Relaxed structures: In0.25Ga0.75N/Al0.3125Ga0.6875N on GaN(0001)

Each layer is strained to the substrate's lattice, and an alloy is one quasirandom cell.

A superlattice of the two layers (Al9Ga33In6N48), relaxed in r2SCAN:
96
Lattice="6.364 0 0 -3.182 5.5114 0 0 0 31.5295" pbc="T T T"
N 1.697 0.881 0.625
N 4.687 0.879 0.577
N 0.011 3.794 0.641
N 3.191 3.677 0.694
Ga 3.197 1.829 1.343
Ga -1.582 4.618 1.32
Ga 1.602 4.622 1.322
In 0.005 1.838 1.356
N -1.655 4.662 3.264
N 1.68 4.659 3.281
N 3.188 1.833 3.352
N 0.02 1.759 3.451
Ga 4.79 0.922 4.029
Ga 3.204 3.699 3.957
Ga 1.595 0.903 4.055
In 0.002 3.716 4.124
N 3.292 3.735 5.905
N 1.513 0.856 6.04
N 4.87 0.963 5.965
N -0.077 3.626 6.241
Ga 0 1.805 6.789
In 3.192 1.852 6.788
Ga -1.615 4.593 6.793
In 1.65 4.601 6.855
N -0.014 1.817 8.81
N -1.625 4.585 8.789
N 3.174 1.845 8.922
N 1.597 4.586 8.974
Ga 1.583 0.899 9.486
Ga 4.758 0.921 9.536
Ga -0.031 3.672 9.478
Ga 3.189 3.669 9.569
N 1.672 0.862 11.428
N -0.024 3.772 11.44
N 4.671 0.878 11.464
N 3.178 3.661 11.525
Ga 1.579 4.599 12.128
In -0.002 1.828 12.205
Ga 3.166 1.82 12.175
Ga -1.605 4.602 12.152
N -1.691 4.648 14.103
N 1.668 4.645 14.086
N 3.168 1.828 14.18
N -0.008 1.735 14.302
Ga 3.168 3.683 14.819
Ga 1.589 0.898 14.885
Ga 4.753 0.895 14.871
In -0.008 3.711 14.914
N 4.792 0.876 16.842
N 3.172 3.709 16.822
N 1.557 0.879 16.856
N -0.005 3.667 17.035
Al -0.011 1.807 17.473
Ga 3.178 1.828 17.456
Al -1.61 4.585 17.486
Al 1.595 4.59 17.494
N -0.042 1.795 19.362
N 3.212 1.809 19.412
N -1.608 4.589 19.364
N 1.595 4.631 19.382
Ga 1.578 0.912 20.021
Al 4.776 0.91 20.017
Ga -0.005 3.66 19.99
Ga 3.175 3.669 20.023
N 4.808 0.936 21.915
N 1.555 0.936 21.972
N -0.002 3.629 21.951
N 3.18 3.671 21.96
Al -0.007 1.834 22.566
Ga 3.187 1.828 22.581
Ga -1.586 4.589 22.584
Ga 1.583 4.596 22.573
N -0.002 1.842 24.462
N 3.185 1.836 24.533
N -1.585 4.594 24.531
N 1.586 4.597 24.521
Ga 1.579 0.926 25.157
Ga 4.786 0.924 25.159
Ga 0.003 3.666 25.167
Ga 3.181 3.68 25.158
N 1.554 0.91 27.115
N 4.819 0.906 27.109
N 0.007 3.675 27.135
N 3.184 3.723 27.107
Al 0.001 1.844 27.722
Ga 3.189 1.848 27.699
Al -1.589 4.597 27.69
Al 1.598 4.601 27.701
N -0.029 1.828 29.621
N 3.226 1.836 29.635
N -1.59 4.598 29.57
N 1.606 4.64 29.59
Ga 1.612 0.921 30.228
Al 4.769 0.918 30.23
Ga 0.01 3.703 30.231
Ga 3.189 3.687 30.257

A superlattice of the two layers (Al7Ga34In7N48), relaxed in r2SCAN:
96
Lattice="6.364 0 0 -3.182 5.5114 0 0 0 31.5295" pbc="T T T"
N 0.016 1.745 0.566
N -1.655 4.658 0.633
N 3.184 1.837 0.709
N 1.678 4.649 0.651
Ga 1.569 0.919 1.338
Ga 4.811 0.933 1.307
Ga 3.205 3.699 1.306
In -0.001 3.659 1.402
N 4.896 0.993 3.236
N 3.297 3.746 3.227
N 1.503 0.88 3.316
N -0.071 3.635 3.516
Ga 0.009 1.826 4.092
In 3.199 1.853 4.055
Ga -1.605 4.613 4.066
In 1.647 4.627 4.119
N -0.004 1.832 6.088
N -1.612 4.602 6.051
N 3.188 1.857 6.183
N 1.609 4.601 6.233
Ga 1.598 0.913 6.744
Ga -0.019 3.69 6.736
Ga 4.766 0.932 6.801
Ga 3.201 3.683 6.822
N 1.687 0.873 8.673
N 4.682 0.887 8.722
N -0.01 3.789 8.684
N 3.19 3.673 8.776
In 0.015 1.846 9.432
Ga 3.174 1.829 9.421
Ga -1.589 4.616 9.391
Ga 1.588 4.608 9.38
N 1.669 4.644 11.336
N -1.665 4.658 11.329
N 3.171 1.829 11.415
N 0.014 1.752 11.517
Ga 3.194 3.692 12.018
Ga 1.587 0.898 12.118
Ga 4.777 0.912 12.069
In -0.008 3.709 12.18
N 4.856 0.955 13.994
N 3.282 3.723 13.963
N 1.508 0.85 14.088
N -0.083 3.616 14.288
Ga -0.013 1.792 14.817
In 3.187 1.838 14.842
Ga -1.62 4.587 14.831
In 1.638 4.601 14.893
N -0.059 1.781 16.814
N -1.625 4.58 16.809
N 3.205 1.799 16.98
N 1.58 4.622 17.015
Ga 1.556 0.897 17.506
Ga -0.037 3.64 17.481
Al 4.772 0.913 17.55
Ga 3.18 3.662 17.551
N 4.807 0.937 19.434
N -0.021 3.615 19.442
N 1.54 0.924 19.459
N 3.182 3.665 19.475
Al -0.012 1.827 20.072
Ga 3.176 1.819 20.071
Ga -1.592 4.583 20.088
Ga 1.573 4.586 20.055
N -0.004 1.834 21.957
N 3.177 1.827 22.018
N -1.59 4.586 22.024
N 1.58 4.585 22.001
Ga 1.577 0.917 22.644
Ga 4.778 0.912 22.635
Ga 3.173 3.671 22.643
Ga -0.001 3.659 22.651
N 1.552 0.899 24.591
N 4.814 0.894 24.579
N 0.003 3.667 24.609
N 3.179 3.712 24.592
Al -0.003 1.834 25.181
Ga 3.187 1.831 25.174
Al -1.589 4.589 25.167
Al 1.59 4.593 25.179
N -1.584 4.593 27.045
N -0.034 1.819 27.061
N 3.222 1.816 27.109
N 1.591 4.636 27.065
Ga 1.591 0.921 27.696
Al 4.782 0.919 27.7
Ga 0.005 3.673 27.704
Ga 3.184 3.678 27.695
N 1.57 0.948 29.632
N 4.81 0.946 29.589
N 3.189 3.673 29.629
N 0.009 3.639 29.657
Al 0.005 1.825 30.23
Ga -1.589 4.611 30.245
Ga 1.605 4.612 30.25
Ga 3.192 1.834 30.269
